Relaxed structures: P-3m1 CaZn2As2(0001) on P63/mmc MoTe2(0001)

3 cells of CaZn2As2(0001) on 4 of MoTe2(0001), with [01-10] along [11-20]; the film is strained by −0.9% and −0.9% in the plane and +0.6% along its normal. The learned potential PET-MAD placed the film on the substrate, for up to three pairs of terminations. DFT then relaxed up to 6 Å on each side of the interface, with the rest of the substrate held and the rest of the film rigid, and the same atoms of each slab alone.

The interface (24 As, 12 Ca, 16 Mo, 32 Te and 24 Zn atoms), relaxed in r2SCAN+rVV10:
108
Lattice="7.0916 0 0 -3.5458 6.1415 0 0 0 67.2" pbc="T T F"
Te 1.768 1.024 6.782
Te 5.314 1.024 6.782
Te -0.005 4.094 6.782
Te 3.541 4.094 6.782
Mo -0.007 2.048 8.572
Mo 3.539 2.048 8.572
Mo -1.78 5.119 8.572
Mo 1.766 5.119 8.572
Te 1.767 1.024 10.366
Te 5.313 1.024 10.366
Te -0.006 4.094 10.366
Te 3.54 4.094 10.366
Te 0 2.047 13.844
Te 3.546 2.047 13.844
Te -1.773 5.118 13.844
Te 1.773 5.118 13.844
Mo 1.773 1.024 15.639
Mo 5.319 1.024 15.639
Mo 0 4.094 15.639
Mo 3.546 4.094 15.639
Te 0 2.047 17.434
Te 3.546 2.047 17.434
Te -1.773 5.118 17.434
Te 1.773 5.118 17.434
Te 1.773 1.024 20.963
Te 5.319 1.024 20.963
Te 0 4.094 20.963
Te 3.546 4.094 20.963
Mo 0 2.047 22.759
Mo 3.546 2.047 22.759
Mo -1.773 5.118 22.759
Mo 1.773 5.118 22.759
Te 1.773 1.024 24.554
Te 5.319 1.024 24.554
Te 0 4.094 24.554
Te 3.546 4.094 24.554
Te 3.554 2.022 28.026
Te 0.011 2.056 28.026
Te -1.792 5.11 28.026
Te 1.773 5.109 28.02
Mo 1.772 1.015 29.821
Mo 5.345 1.011 29.814
Mo -0.009 4.11 29.816
Mo 3.53 4.066 29.815
Te 3.569 2.004 31.605
Te 0.018 2.077 31.606
Te -1.815 5.106 31.609
Te 1.774 5.11 31.619
Zn 4.199 1.027 34.715
Zn 0.656 3.039 34.711
Zn -2.858 5.106 34.694
As -0.531 0.989 35.2
As 3.02 3.083 35.2
As -0.493 5.101 35.201
Ca 1.846 1.009 37.1
Ca -1.699 3.059 37.107
Ca 1.849 5.104 37.136
As 4.209 1.013 38.916
As 0.664 3.054 38.916
As -2.877 5.105 38.917
Zn -0.516 1.01 39.694
Zn 3.029 3.057 39.694
Zn -0.516 5.105 39.694
Zn 4.214 1.007 41.506
Zn 0.668 3.054 41.506
Zn -2.878 5.101 41.506
As -0.514 1.008 42.288
As 3.031 3.055 42.288
As -0.514 5.103 42.288
Ca 1.849 1.009 44.104
Ca -1.697 3.056 44.104
Ca 1.849 5.103 44.104
As 4.213 1.01 45.92
As 0.667 3.057 45.92
As -2.879 5.104 45.92
Zn -0.516 1.01 46.701
Zn 3.029 3.057 46.701
Zn -0.516 5.105 46.701
Zn 4.214 1.007 48.513
Zn 0.668 3.054 48.513
Zn -2.878 5.101 48.513
As -0.514 1.008 49.295
As 3.031 3.055 49.295
As -0.514 5.103 49.295
Ca 1.849 1.009 51.111
Ca -1.697 3.056 51.111
Ca 1.849 5.103 51.111
As 4.213 1.01 52.927
As 0.667 3.057 52.927
As -2.879 5.104 52.927
Zn -0.516 1.01 53.708
Zn 3.029 3.057 53.708
Zn -0.516 5.105 53.708
Zn 4.214 1.007 55.52
Zn 0.668 3.054 55.52
Zn -2.878 5.101 55.52
As -0.514 1.008 56.298
As 3.032 3.055 56.298
As -0.514 5.102 56.298
Ca 1.851 1.012 58.109
Ca -1.694 3.059 58.109
Ca 1.851 5.107 58.109
As 4.21 1.008 60.058
As 0.665 3.055 60.058
As -2.881 5.102 60.058
Zn -0.517 1.009 60.447
Zn 3.029 3.056 60.447
Zn -0.517 5.104 60.447

The strained slab of P-3m1 CaZn2As2(0001) alone (24 As, 12 Ca and 24 Zn atoms), relaxed in r2SCAN+rVV10:
60
Lattice="7.0916 0 0 -3.5458 6.1415 0 0 0 40.32" pbc="T T F"
Zn 4.21 1.01 7.321
Zn 0.665 3.056 7.321
Zn -2.881 5.104 7.321
As -0.518 1.009 7.707
As 3.028 3.056 7.704
As -0.518 5.103 7.704
Ca 1.846 1.009 9.659
Ca -1.7 3.056 9.658
Ca 1.846 5.104 9.657
As 4.212 1.009 11.468
As 0.666 3.056 11.468
As -2.88 5.103 11.468
Zn -0.516 1.009 12.246
Zn 3.03 3.057 12.246
Zn -0.516 5.104 12.246
Zn 4.214 1.006 14.057
Zn 0.668 3.053 14.057
Zn -2.877 5.1 14.057
As -0.514 1.008 14.84
As 3.032 3.055 14.84
As -0.514 5.102 14.84
Ca 1.85 1.008 16.656
Ca -1.696 3.055 16.656
Ca 1.85 5.102 16.656
As 4.213 1.009 18.472
As 0.667 3.056 18.472
As -2.878 5.103 18.472
Zn -0.516 1.009 19.253
Zn 3.03 3.057 19.253
Zn -0.516 5.104 19.253
Zn 4.214 1.006 21.064
Zn 0.668 3.053 21.064
Zn -2.877 5.1 21.064
As -0.514 1.008 21.847
As 3.032 3.055 21.847
As -0.514 5.102 21.847
Ca 1.85 1.008 23.663
Ca -1.696 3.055 23.663
Ca 1.85 5.102 23.663
As 4.213 1.009 25.479
As 0.667 3.056 25.479
As -2.878 5.103 25.479
Zn -0.516 1.009 26.26
Zn 3.03 3.057 26.26
Zn -0.516 5.104 26.26
Zn 4.214 1.006 28.071
Zn 0.668 3.053 28.071
Zn -2.877 5.1 28.071
As -0.513 1.007 28.85
As 3.032 3.054 28.85
As -0.514 5.102 28.85
Ca 1.852 1.012 30.661
Ca -1.694 3.059 30.661
Ca 1.852 5.106 30.661
As 4.211 1.007 32.609
As 0.665 3.054 32.609
As -2.881 5.101 32.609
Zn -0.516 1.008 32.999
Zn 3.03 3.056 32.999
Zn -0.516 5.103 32.999
